Relaxed surfaces of Hf2Bi (I4/mmm)

Miller indices refer to the conventional cell with roughly a = 4.2 Å, c = 15.8 Å. A slab's termination, or an adsorbate's site, needn't be the most stable one. Unless it was free, the lattice is the bulk crystal's, which may come from another functional.

A (001) slab (4 Bi and 8 Hf atoms), relaxed in r2SCAN:
12
Lattice="4.3144 0 0 0 4.3144 0 0 0 27.3458" pbc="T T F"
Bi 2.157 2.157 7.461
Hf 0 0 7.718
Hf 2.157 0 9.857
Hf 0 2.157 9.857
Bi 2.157 2.157 12.102
Hf 0 0 12.267
Hf 2.157 2.157 15.078
Bi 0 0 15.244
Hf 2.157 0 17.489
Hf 0 2.157 17.489
Hf 2.157 2.157 19.628
Bi 0 0 19.885

A (001) slab with F added as an adsorbate (8 Bi, 1 F and 16 Hf atoms), relaxed in r2SCAN with the first 12 atoms held:
25
Lattice="4.3144 4.3144 0 -4.3144 4.3144 0 0 0 27.3458" pbc="T T F"
Bi -2.157 2.157 6.211
Bi 2.157 2.157 6.211
Hf 0 0 6.468
Hf 0 4.314 6.468
Hf 0 2.157 8.607
Hf -2.157 4.314 8.607
Hf 2.157 4.314 8.607
Hf 0 6.472 8.607
Bi -2.157 2.157 10.852
Bi 2.157 2.157 10.852
Hf 0 0 11.017
Hf 0 4.314 11.017
Hf -2.157 2.163 13.824
Hf 2.157 2.16 13.845
Bi -0.002 0.004 13.988
Bi 0.002 4.318 13.988
Hf -0.007 2.162 16.223
Hf -2.157 4.31 16.221
Hf 2.157 4.328 16.224
Hf 0.007 6.477 16.223
Hf -2.157 2.165 18.373
Bi 0.001 0.008 18.575
Hf 2.157 2.166 18.633
Bi -0.001 4.323 18.575
F 2.157 2.17 20.555
